Relaxed structures from a DFT study of the aqueous equilibrium [TaO(OH)3(H2O)2] + C2H6O2 ⇌ [Ta(C2H4O2)(OH)3(H2O)] + 2 H2O; ligand, in any protonation state: ethylene glycol

They can include metastable forms and fragments. Learned potentials proposed many of the starting structures.

A dissolved species (2 C, 11 H, 7 O and 1 Ta atoms, singlet), relaxed in B3LYP-D4 in a continuum of water:
21
pbc="F F F"
Ta 1.264 0.26 -0.493
O -2.232 -0.402 0.103
C -1.83 -1.286 1.153
C -0.593 -0.788 1.891
O 0.508 -0.638 1.024
H -2.661 -1.36 1.871
H -1.641 -2.292 0.739
H -0.335 -1.513 2.682
H -0.809 0.181 2.375
O 1.476 1.547 -1.983
O 2.687 -0.989 -0.922
O -0.451 1.707 0.074
O -0.125 -0.637 -1.639
O 2.438 1.432 0.55
H 0.786 1.7 -2.644
H 2.493 -1.819 -1.383
H -0.615 2.413 -0.572
H -1.294 1.197 0.153
H -1.646 -0.579 -0.671
H -0.241 -0.404 -2.571
H 2.821 2.272 0.261

A dissolved species (2 C, 9 H, 6 O and 1 Ta atoms, singlet), relaxed in B3LYP-D4 in a continuum of water:
18
pbc="F F F"
Ta 1.059 -0.04 -0.229
O -0.606 0.706 -1.037
C -1.57 1.325 -0.202
C -1.432 0.683 1.184
O -0.06 0.371 1.344
H -1.362 2.409 -0.148
H -2.587 1.189 -0.608
H -1.772 1.36 1.985
H -2.026 -0.248 1.245
O 2.202 -1.191 0.868
O 1.566 -0.629 -2.012
O 2.208 1.514 -0.238
O -0.216 -1.995 -0.228
H 1.929 -1.818 1.553
H 0.285 -2.813 -0.383
H 2.308 2.086 0.538
H 1.016 -0.906 -2.759
H -0.943 -2.004 -0.872

A dissolved species (2 C, 9 H, 6 O and 1 Ta atoms, singlet), relaxed in B3LYP-D4 in a continuum of water:
18
pbc="F F F"
Ta 0.351 -0.47 0.939
O 0.638 -1.035 -0.906
C 0.521 -0.238 -2.073
C -0.585 0.775 -1.832
O -0.359 1.227 -0.477
H 1.481 0.274 -2.257
H 0.286 -0.866 -2.947
H -1.58 0.307 -1.891
H -0.528 1.625 -2.527
O -0.168 0.877 2.308
O -1.516 -1.079 0.979
O 1.006 -2.034 1.886
O 2.099 0.415 1.058
H 0.396 -2.762 2.081
H -1.089 1.787 -0.163
H -1.109 0.997 2.5
H 2.359 1.103 1.686
H -2.202 -0.903 1.637

A dissolved species (2 C, 11 H, 7 O and 1 Ta atoms, singlet), relaxed in B3LYP-D4 in a continuum of water:
21
pbc="F F F"
Ta -1.403 -0.727 0.305
O 0.024 1.097 0.437
C 0.9 1.701 -0.541
C 2.152 0.878 -0.789
O 1.897 -0.379 -1.402
H 1.18 2.702 -0.179
H 0.307 1.808 -1.457
H 2.698 0.741 0.163
H 2.803 1.453 -1.467
O -2.825 0.592 0.431
O -1.067 -0.494 -1.6
O -2.635 -2.21 0.211
O -1.13 -0.604 2.256
O 0.298 -1.803 0.296
H 1.444 -0.965 -0.748
H -0.292 -0.749 2.716
H -2.952 1.383 0.973
H -0.18 -0.429 -1.995
H 0.724 -2.071 1.122
H -2.353 -3.098 -0.055
H 0.412 1.175 1.324

A dissolved species with 12 outer waters (2 C, 33 H, 18 O and 1 Ta atoms, singlet), relaxed in B3LYP-D4 in a continuum of water:
54
pbc="F F F"
Ta 0.314 0.445 0.534
O -1.4 1.202 -0.29
C -2.292 1.904 0.568
C -2.219 1.223 1.929
O -0.856 0.872 2.142
H -1.968 2.958 0.645
H -3.317 1.883 0.162
H -2.573 1.884 2.736
H -2.834 0.305 1.935
O 1.535 -0.53 1.634
O 0.807 -0.147 -1.24
O 1.327 2.083 0.499
O -0.895 -1.472 0.604
H 1.478 -1.315 2.239
H -0.393 -2.329 0.581
H 1.749 2.508 1.3
H 0.25 -0.452 -2.007
H -1.569 -1.504 -0.123
O 1.162 -2.712 3.159
H 0.904 -3.233 2.371
H 0.327 -2.314 3.504
O 0.607 -3.713 0.585
H 1.26 -3.415 -0.096
H 0.215 -4.532 0.246
O 2.357 3.201 2.691
H 3.197 2.785 2.941
H 1.689 2.85 3.336
O -0.929 1.124 -4.842
H -0.92 1.716 -4.042
H -0.17 1.404 -5.375
O -0.959 -1.179 4.024
H -1.847 -1.552 3.921
H -0.906 -0.462 3.348
O -0.959 2.648 -2.596
H -0.049 2.982 -2.419
H -1.156 2.091 -1.805
O -2.612 -0.988 -1.443
H -2.323 -0.098 -1.132
H -2 -1.16 -2.194
O 2.198 -2.535 -1.297
H 3.149 -2.441 -1.131
H 1.818 -1.626 -1.217
O -0.597 -1.109 -3.317
H 0.007 -1.813 -3.652
H -0.654 -0.394 -3.997
O 0.311 2.224 4.183
H 0.534 1.57 4.863
H -0.122 1.704 3.458
O 1.602 3.47 -1.848
H 2.297 3.036 -2.366
H 1.573 2.972 -0.995
O 1.269 -3.069 -3.86
H 0.913 -3.97 -3.894
H 1.672 -2.985 -2.964

A dissolved species with 12 outer waters (2 C, 33 H, 18 O and 1 Ta atoms, singlet), relaxed in B3LYP-D4 in a continuum of water:
54
pbc="F F F"
Ta -1.028 0.469 -0.096
O -2.763 1.412 -0.421
C -3.674 1.629 0.647
C -3.416 0.516 1.665
O -2.023 0.258 1.626
H -3.477 2.621 1.092
H -4.713 1.611 0.28
H -3.725 0.811 2.681
H -3.965 -0.4 1.385
O 0.267 -0.799 0.649
O -0.696 0.556 -2.044
O 0.082 1.996 0.278
O -2.043 -1.443 -0.686
H 0.054 -1.324 1.451
H -1.387 -2.095 -1.064
H 0.708 2.005 1.064
H -1.354 0.227 -2.675
H -2.777 -1.371 -1.361
O 2.93 -1.119 0.354
H 3.341 -0.224 0.314
H 1.962 -0.942 0.473
O 2.234 2.574 -1.479
H 1.42 2.445 -0.945
H 2.159 1.898 -2.188
O -0.69 -1.612 3.142
H -1.296 -0.929 2.772
H 0.042 -1.1 3.553
O 2.224 -2.072 -2.18
H 2.574 -1.791 -1.303
H 2.089 -1.222 -2.657
O 3.848 1.487 0.391
H 4.767 1.789 0.346
H 3.365 1.936 -0.355
O 1.564 -0.18 3.962
H 2.29 -0.793 3.673
H 1.739 0.012 4.896
O 3.43 -1.864 2.935
H 3.324 -1.632 1.976
H 4.346 -1.632 3.152
O -3.997 -1.252 -2.505
H -3.767 -1.738 -3.311
H -3.992 -0.295 -2.763
O 1.843 2.009 2.262
H 2.654 1.824 1.739
H 1.743 1.243 2.874
O 1.718 0.46 -3.237
H 1.639 0.614 -4.19
H 0.793 0.498 -2.878
O -3.894 1.449 -2.851
H -3.25 1.766 -3.502
H -3.434 1.524 -1.973
O -0.275 -3.126 -1.788
H -0.145 -3.937 -1.274
H 0.636 -2.745 -1.906

A dissolved species with 12 outer waters (2 C, 33 H, 18 O and 1 Ta atoms, singlet), relaxed in B3LYP-D4 in a continuum of water:
54
pbc="F F F"
Ta 0.557 -0.978 0.754
O 0.795 -1.86 -1.011
C 0.692 -1.203 -2.263
C -0.352 -0.108 -2.132
O -0.07 0.532 -0.872
H 1.673 -0.767 -2.527
H 0.405 -1.917 -3.051
H -1.369 -0.529 -2.099
H -0.284 0.625 -2.95
O 0.022 0.474 2.025
O -1.398 -1.428 0.758
O 1.074 -2.481 1.806
O 2.281 -0.123 0.751
H 0.678 -3.397 1.726
H -0.822 1.166 -0.629
H -0.935 0.595 2.183
H 2.662 0.779 0.889
H -2.064 -0.802 1.105
O 0.924 3.009 2.464
H 0.499 3.53 1.751
H 0.593 2.084 2.323
O -1.969 2.23 -0.321
H -2.486 2.36 -1.154
H -1.445 3.055 -0.173
O 0.044 -4.91 1.373
H -0.904 -4.678 1.249
H 0.382 -4.938 0.444
O -1.937 -4.863 -1.922
H -2.216 -4.479 -1.055
H -2.246 -4.231 -2.589
O 3.201 2.395 1.095
H 2.493 2.72 1.706
H 4.07 2.571 1.524
O -0.155 4.204 0.132
H -0.218 5.136 -0.126
H 0.556 3.802 -0.435
O -2.423 -3.876 0.588
H -2.092 -2.934 0.657
H -3.295 -3.89 1.009
O 1.712 2.748 -1.21
H 1.202 1.914 -1.141
H 2.382 2.673 -0.495
O -3.374 2.478 -2.66
H -2.764 2.502 -3.414
H -3.91 1.682 -2.81
O 0.772 -4.603 -1.285
H -0.144 -4.733 -1.623
H 0.845 -3.625 -1.186
O -2.786 0.753 1.789
H -3.579 1.025 2.273
H -2.657 1.4 1.053
O 5.697 2.822 2.214
H 5.816 2.339 3.047
H 5.864 3.749 2.446

A dissolved species with 12 outer waters (2 C, 33 H, 18 O and 1 Ta atoms, singlet), relaxed in B3LYP-D4 in a continuum of water:
54
pbc="F F F"
Ta 0.854 0.318 -0.914
O 0.707 0.227 -2.878
C 0.194 1.263 -3.701
C -0.914 1.96 -2.931
O -0.398 2.122 -1.598
H 1.007 1.972 -3.936
H -0.192 0.847 -4.645
H -1.821 1.336 -2.894
H -1.161 2.941 -3.365
O 0.55 1.073 0.944
O -0.929 -0.506 -0.616
O 1.805 -1.323 -0.651
O 2.387 1.49 -0.911
H 1.363 -2.17 -0.331
H -1.119 2.423 -0.973
H -0.287 0.797 1.371
H 2.66 2.232 -0.321
H -1.462 -0.26 0.168
O 0.789 -3.546 0.347
H 1.218 -3.508 1.235
H -0.18 -3.553 0.513
O -2.184 2.954 0.198
H -1.486 3.416 0.723
H -2.793 3.647 -0.1
O -2.072 0.499 1.735
H -2.725 -0.233 1.863
H -2.529 1.254 1.321
O 2.241 -3.248 2.686
H 2.777 -2.487 2.34
H 1.723 -2.878 3.417
O -2.106 -2.511 -1.877
H -1.707 -1.695 -1.457
H -2.97 -2.234 -2.218
O -2.023 -3.58 0.623
H -2.166 -3.316 -0.322
H -2.344 -4.492 0.69
O 3.056 3.472 0.897
H 2.157 3.838 1.012
H 3.107 2.789 1.602
O -3.616 -1.739 1.962
H -3.06 -2.436 1.537
H -3.76 -2.048 2.869
O 0.179 3.72 1.389
H 0.146 3.844 2.35
H 0.368 2.752 1.26
O -0.031 -2.313 -3.818
H -0.785 -2.497 -3.22
H 0.286 -1.436 -3.513
O 2.732 1.215 2.526
H 1.871 1.137 2.034
H 2.497 1.263 3.465
O 3.643 -1.213 1.497
H 3.096 -1.213 0.681
H 3.405 -0.365 1.937

A dissolved species with 12 outer waters (2 C, 35 H, 19 O and 1 Ta atoms, singlet), relaxed in B3LYP-D4 in a continuum of water:
57
pbc="F F F"
Ta 1.949 -0.702 0.139
O -1.765 -1.301 1.46
C -1.131 -2.035 2.511
C 0.333 -1.652 2.676
O 1.065 -1.847 1.481
H -1.658 -1.823 3.455
H -1.221 -3.113 2.301
H 0.766 -2.273 3.479
H 0.412 -0.596 2.988
O 2.345 0.812 -1.154
O 3.522 -1.775 -0.069
O 0.01 0.479 0.435
O 0.933 -1.531 -1.339
O 2.652 0.496 1.476
H 2.013 0.716 -2.058
H 3.491 -2.715 -0.398
H -0.345 0.95 -0.378
H -0.713 -0.113 0.766
H -1.755 -1.854 0.626
H 0.554 -1.058 -2.114
H 2.471 1.422 1.769
O -1.525 -2.683 -0.78
H -0.606 -2.371 -0.963
H -2.081 -2.158 -1.407
O -3.198 1.032 1.735
H -2.748 0.155 1.714
H -2.477 1.661 1.937
O -0.983 1.836 -1.604
H -1.953 1.776 -1.435
H -0.714 2.781 -1.479
O -0.02 4.349 -1.227
H 0.9 4.084 -0.975
H -0.38 4.795 -0.446
O -3.566 1.237 -0.956
H -3.51 1.196 0.036
H -4.352 1.764 -1.162
O -0.737 2.645 2.021
H -0.95 3.328 1.366
H -0.404 1.889 1.486
O -2.895 -1.022 -2.512
H -3.18 -0.256 -1.965
H -2.072 -0.716 -2.949
O 2.116 3.095 2.153
H 2.259 3.354 1.213
H 1.142 3.067 2.25
O 2.443 3.401 -0.565
H 3.241 3.788 -0.954
H 2.452 2.428 -0.812
O -0.34 -0.109 -3.33
H -0.496 0.734 -2.834
H 0.009 0.142 -4.199
O 0.916 -4.449 0.595
H 0.124 -4.481 0.037
H 0.944 -3.517 0.924
O 3.257 -4.351 -0.819
H 3.077 -4.438 -1.768
H 2.378 -4.473 -0.377

A dissolved species with 12 outer waters (2 C, 35 H, 19 O and 1 Ta atoms, singlet), relaxed in B3LYP-D4 in a continuum of water:
57
pbc="F F F"
Ta 0.398 -1.701 -0.408
O -2.146 -0.333 2.372
C -1.675 -1.49 3.076
C -0.238 -1.811 2.708
O -0.096 -2.249 1.377
H -1.723 -1.305 4.163
H -2.324 -2.349 2.841
H 0.115 -2.606 3.387
H 0.396 -0.92 2.875
O 0.476 -0.614 -2.097
O 1.224 -3.295 -1.078
O -0.63 0.207 0.288
O -1.459 -2.244 -1.02
O 2.028 -0.866 0.198
H -0.092 0.167 -2.228
H 2.205 -3.471 -1.045
H -1.07 0.722 -0.44
H -1.29 0.048 1.021
H -3.093 -0.476 2.097
H -1.732 -1.985 -1.912
H 2.481 0.013 0.131
O -0.925 3.942 -0.439
H -1.68 4.004 0.206
H -0.812 4.828 -0.813
O 0.738 2.435 1.246
H 0.296 3.09 0.661
H 0.362 1.58 0.938
O -2.864 3.875 1.457
H -3.653 3.399 1.159
H -2.42 3.264 2.101
O 2.795 -0.174 -3.291
H 1.907 -0.369 -2.869
H 2.711 -0.42 -4.224
O -3.62 -3.116 0.293
H -4.174 -3.559 -0.366
H -2.81 -2.811 -0.205
O -1.355 1.644 -1.837
H -2.26 1.624 -2.182
H -1.23 2.548 -1.452
O 4.822 -1.314 -1.843
H 5.604 -1.357 -2.413
H 4.113 -0.914 -2.406
O -4.609 -0.934 1.541
H -4.948 -0.306 0.885
H -4.333 -1.735 1.02
O 3.16 1.592 0.155
H 3.227 1.926 -0.771
H 2.37 2.038 0.537
O 3.871 -3.708 -0.977
H 4.151 -4.397 -1.598
H 4.268 -2.867 -1.323
O -1.421 2.248 3.127
H -0.589 2.358 2.619
H -1.697 1.322 2.933
O 3.398 2.367 -2.501
H 2.692 2.969 -2.781
H 3.158 1.49 -2.891

A dissolved species with 12 outer waters (2 C, 35 H, 19 O and 1 Ta atoms, singlet), relaxed in B3LYP-D4 in a continuum of water:
57
pbc="F F F"
Ta 1.831 -0.59 0.704
O 2.178 -1.399 2.489
C 1.134 -1.673 3.407
C 0.062 -0.639 3.123
O 0.045 -0.496 1.706
H 1.511 -1.612 4.441
H 0.749 -2.694 3.234
H -0.932 -0.95 3.485
H 0.317 0.33 3.588
O 1.53 -2.372 -0.134
O 3.846 -0.723 0.834
O 1.968 1.368 0.907
O 2.822 -0.115 -1.368
O 0.338 -0.066 -0.871
H 1.328 -2.482 -1.074
H 4.12 -1.003 1.719
H 1.244 1.936 1.266
H 3.576 -0.706 -1.613
H 2.15 -0.18 -2.064
H -0.304 -0.762 -1.201
H -0.156 0.799 -0.898
O 0.113 3.198 1.842
H -0.747 2.738 1.831
H 0.121 3.726 1.014
O 2.805 3.164 -0.936
H 2.579 2.448 -0.284
H 2.952 2.696 -1.772
O -1.866 -2.325 0.934
H -1.377 -3.174 1.016
H -1.187 -1.65 1.177
O 5.035 -1.697 -1.356
H 4.753 -1.484 -0.429
H 4.853 -2.643 -1.467
O 0.354 4.308 -0.725
H 1.278 3.99 -0.901
H 0.302 5.214 -1.063
O 0.041 -4.354 1.052
H -0.04 -5.067 0.401
H 0.639 -3.688 0.629
O -1.24 2.083 -1.061
H -0.756 2.94 -1.046
H -1.585 1.952 -0.142
O -1.485 -1.784 -1.743
H -2.156 -1.102 -1.979
H -1.738 -2.078 -0.835
O -3.962 -0.431 0.463
H -3.394 -1.213 0.611
H -3.79 -0.177 -0.473
O -1.994 1.295 1.427
H -2.786 0.76 1.182
H -1.259 0.634 1.475
O -3.187 0.364 -2.098
H -2.566 1.105 -1.929
H -3.753 0.627 -2.859
O -4.849 1.012 -4.214
H -4.522 0.673 -5.063
H -4.941 1.968 -4.356

A dissolved species with 12 outer waters (2 C, 35 H, 19 O and 1 Ta atoms, singlet), relaxed in B3LYP-D4 in a continuum of water:
57
pbc="F F F"
Ta 1.207 0.16 0.302
O 2.365 -0.532 1.796
C 1.846 -0.636 3.116
C 0.772 0.433 3.222
O 0.112 0.421 1.97
H 2.655 -0.495 3.852
H 1.41 -1.641 3.262
H 0.057 0.229 4.036
H 1.226 1.427 3.396
O 0.335 -1.591 -0.075
O 2.981 -0.183 -0.572
O 1.568 2.083 0.282
O 1.039 0.313 -2.07
O -0.816 0.886 -0.44
H -0.604 -1.693 -0.285
H 3.693 -0.426 0.038
H 0.862 2.718 0.528
H 1.809 -0.127 -2.464
H 0.258 -0.131 -2.439
H -1.456 1.178 0.269
H -0.743 1.679 -1.046
O 1.837 3.563 -2.908
H 1.866 3.547 -3.877
H 2.556 2.946 -2.619
O -1.412 -4.797 0.371
H -0.454 -4.628 0.208
H -1.675 -5.431 -0.314
O -2.725 -0.686 -1.673
H -1.945 -0.172 -1.361
H -2.549 -0.904 -2.601
O -2.727 1.747 1.244
H -3.445 1.661 0.573
H -2.761 0.906 1.761
O 3.891 1.942 -2.064
H 4.401 1.566 -2.797
H 3.581 1.163 -1.539
O -2.314 -0.731 2.403
H -1.39 -0.444 2.205
H -2.538 -1.392 1.705
O -3.025 -2.521 0.417
H -2.918 -1.996 -0.405
H -2.425 -3.298 0.333
O -0.674 3.821 0.813
H -1.359 3.199 1.127
H -0.762 3.78 -0.162
O -0.64 3.115 -1.905
H -1.287 3.274 -2.608
H 0.256 3.261 -2.31
O 3.528 -3.045 1.382
H 2.812 -3.516 0.909
H 3.167 -2.138 1.5
O -4.554 1.216 -0.778
H -4.671 1.923 -1.43
H -3.986 0.546 -1.224
O 1.256 -4.083 -0.029
H 1.541 -4.333 -0.922
H 0.968 -3.131 -0.103
